Relaxed surfaces of Sn2Pt2In (P63mc)

Miller indices refer to the conventional cell with roughly a = 4.3 Å, c = 13.3 Å. A slab's termination, or an adsorbate's site, needn't be the most stable one. Unless it was free, the lattice is the bulk crystal's, which may come from another functional.

A (0001) slab (2 In, 4 Pt and 4 Sn atoms), relaxed in RPBE with the first 4 atoms held:
10
Lattice="4.3993 0 0 -2.1996 3.8099 0 0 0 25.9743" pbc="T T F"
Pt 0 2.54 11.034
In 2.2 1.27 12.063
Sn 0 2.54 13.911
Pt 2.2 1.27 14.957
Sn 2.2 1.27 7.283
Pt 0 2.54 8.215
Sn 0 0 9.672
Sn 0 0 16.387
Pt 2.2 1.27 17.765
In 0 2.54 18.812

A (0001) slab with C added as an adsorbate (1 C, 6 In, 12 Pt and 12 Sn atoms), relaxed in RPBE with the first 21 atoms held:
31
Lattice="0 7.6198 0 -6.5989 3.8099 0 0 0 25.9743" pbc="T T F"
In -4.399 2.54 5.912
In 0 2.54 5.912
In -2.2 6.35 5.912
Pt -2.2 1.27 6.959
Pt -4.399 5.08 6.959
Pt 0 5.08 6.959
Sn 0 0 8.337
Sn -2.2 3.81 8.337
Sn -4.399 7.62 8.337
Pt -2.2 1.27 9.767
Pt -4.399 5.08 9.767
Pt 0 5.08 9.767
Sn -4.399 2.54 10.813
Sn 0 2.54 10.813
Sn -2.2 6.35 10.813
In -2.2 1.27 12.661
In -4.399 5.08 12.661
In 0 5.08 12.661
Pt -4.399 2.54 13.69
Pt 0 2.54 13.69
Pt -2.2 6.35 13.69
Sn -0.009 0.005 15.033
Sn -2.188 3.796 15.059
Sn -4.381 7.616 15.059
Pt -4.214 2.433 16.483
Pt -2.268 6.245 16.518
Pt -6.542 6.461 16.518
Sn -1.977 1.142 17.469
Sn -4.517 5.115 17.723
Sn -0.089 5.165 17.723
C -5.152 2.974 18.102

A (0001) slab with C added as an adsorbate (1 C, 6 In, 12 Pt and 12 Sn atoms), relaxed in RPBE with the first 21 atoms held:
31
Lattice="0 7.6198 0 -6.5989 3.8099 0 0 0 25.9743" pbc="T T F"
In -4.399 2.54 5.912
In 0 2.54 5.912
In -2.2 6.35 5.912
Pt -2.2 1.27 6.959
Pt -4.399 5.08 6.959
Pt 0 5.08 6.959
Sn 0 0 8.337
Sn -2.2 3.81 8.337
Sn -4.399 7.62 8.337
Pt -2.2 1.27 9.767
Pt -4.399 5.08 9.767
Pt 0 5.08 9.767
Sn -4.399 2.54 10.813
Sn 0 2.54 10.813
Sn -2.2 6.35 10.813
In -2.2 1.27 12.661
In -4.399 5.08 12.661
In 0 5.08 12.661
Pt -4.399 2.54 13.69
Pt 0 2.54 13.69
Pt -2.2 6.35 13.69
Sn -0.056 7.588 14.894
Sn -2.164 3.808 15.082
Sn -4.383 7.652 15.082
Pt -4.572 2.765 16.521
Pt -6.491 6.088 16.521
Pt -2.21 6.344 16.497
C -5.34 4.537 16.946
Sn -0.039 4.926 17.412
Sn -2.352 8.933 17.412
Sn -3.862 5.39 18.412

A (0001) slab with C added as an adsorbate (1 C, 6 In, 12 Pt and 12 Sn atoms), relaxed in RPBE with the first 21 atoms held:
31
Lattice="0 7.6198 0 -6.5989 3.8099 0 0 0 25.9743" pbc="T T F"
Sn -2.2 1.27 6.033
Sn -4.399 5.08 6.033
Sn 0 5.08 6.033
Pt -4.399 2.54 6.965
Pt 0 2.54 6.965
Pt -2.2 6.35 6.965
Sn 0 0 8.422
Sn -2.2 3.81 8.422
Sn -4.399 7.62 8.422
Pt -4.399 2.54 9.784
Pt 0 2.54 9.784
Pt -2.2 6.35 9.784
In -2.2 1.27 10.813
In -4.399 5.08 10.813
In 0 5.08 10.813
Sn -4.399 2.54 12.661
Sn 0 2.54 12.661
Sn -2.2 6.35 12.661
Pt -2.2 1.27 13.707
Pt -4.399 5.08 13.707
Pt 0 5.08 13.707
Sn -2.192 3.805 15.124
Sn -4.399 7.629 15.124
Sn -0.008 7.615 15.124
Pt -2.2 1.27 16.547
Pt -4.399 5.08 16.512
Pt 0 5.08 16.547
In -0.112 2.604 17.725
In -2.088 6.414 17.725
In -4.399 10.031 17.725
C -4.399 5.08 18.372

A (0001) slab (6 In, 12 Pt and 12 Sn atoms), relaxed in RPBE with the first 21 atoms held:
30
Lattice="0 7.6198 0 -6.5989 3.8099 0 0 0 25.9743" pbc="T T F"
Sn -2.2 1.27 6.033
Sn -4.399 5.08 6.033
Sn 0 5.08 6.033
Pt -4.399 2.54 6.965
Pt 0 2.54 6.965
Pt -2.2 6.35 6.965
Sn 0 0 8.422
Sn -2.2 3.81 8.422
Sn -4.399 7.62 8.422
Pt -4.399 2.54 9.784
Pt 0 2.54 9.784
Pt -2.2 6.35 9.784
In -2.2 1.27 10.813
In -4.399 5.08 10.813
In 0 5.08 10.813
Sn -4.399 2.54 12.661
Sn 0 2.54 12.661
Sn -2.2 6.35 12.661
Pt -2.2 1.27 13.707
Pt -4.399 5.08 13.707
Pt 0 5.08 13.707
Sn -2.203 3.808 15.135
Sn -4.403 7.618 15.135
Sn -0.003 7.618 15.135
Pt -4.405 5.076 16.51
Pt -0.006 5.076 16.51
Pt -2.206 8.887 16.51
In -0.006 2.537 17.562
In -2.205 6.347 17.562
In -4.405 10.156 17.562

A (0001) slab with CH3 added as an adsorbate (1 C, 3 H, 6 In, 12 Pt and 12 Sn atoms), relaxed in RPBE with the first 21 atoms held:
34
Lattice="0 7.6198 0 -6.5989 3.8099 0 0 0 25.9743" pbc="T T F"
In -4.399 2.54 5.912
In 0 2.54 5.912
In -2.2 6.35 5.912
Pt -2.2 1.27 6.959
Pt -4.399 5.08 6.959
Pt 0 5.08 6.959
Sn 0 0 8.337
Sn -2.2 3.81 8.337
Sn -4.399 7.62 8.337
Pt -2.2 1.27 9.767
Pt -4.399 5.08 9.767
Pt 0 5.08 9.767
Sn -4.399 2.54 10.813
Sn 0 2.54 10.813
Sn -2.2 6.35 10.813
In -2.2 1.27 12.661
In -4.399 5.08 12.661
In 0 5.08 12.661
Pt -4.399 2.54 13.69
Pt 0 2.54 13.69
Pt -2.2 6.35 13.69
Sn -6.59 3.815 15.086
Sn -2.209 3.815 15.086
Sn -4.399 7.609 15.086
Pt -4.399 2.588 16.513
Pt -6.557 6.326 16.513
Pt -2.241 6.326 16.513
Sn -2.2 1.27 17.409
Sn 0 5.08 17.408
Sn -4.399 5.08 17.705
C -4.399 5.08 19.923
H -5.293 4.554 20.284
H -3.497 4.569 20.284
H -4.408 6.116 20.284

A (0001) slab with CH3 added as an adsorbate (1 C, 3 H, 6 In, 12 Pt and 12 Sn atoms), relaxed in RPBE with the first 21 atoms held:
34
Lattice="0 7.6198 0 -6.5989 3.8099 0 0 0 25.9743" pbc="T T F"
Sn -2.2 1.27 6.033
Sn -4.399 5.08 6.033
Sn 0 5.08 6.033
Pt -4.399 2.54 6.965
Pt 0 2.54 6.965
Pt -2.2 6.35 6.965
Sn 0 0 8.422
Sn -2.2 3.81 8.422
Sn -4.399 7.62 8.422
Pt -4.399 2.54 9.784
Pt 0 2.54 9.784
Pt -2.2 6.35 9.784
In -2.2 1.27 10.813
In -4.399 5.08 10.813
In 0 5.08 10.813
Sn -4.399 2.54 12.661
Sn 0 2.54 12.661
Sn -2.2 6.35 12.661
Pt -2.2 1.27 13.707
Pt -4.399 5.08 13.707
Pt 0 5.08 13.707
Sn 0 0.023 15.194
Sn -2.181 3.801 15.195
Sn -4.418 7.611 15.195
Pt -2.15 1.301 16.514
Pt 0 5.027 16.512
Pt -4.449 5.111 16.514
In -4.399 2.542 17.559
In -2.2 6.352 17.559
In 0 2.542 17.932
C 0 2.569 20.155
H 0 1.539 20.536
H -0.897 3.092 20.513
H -5.702 6.902 20.513
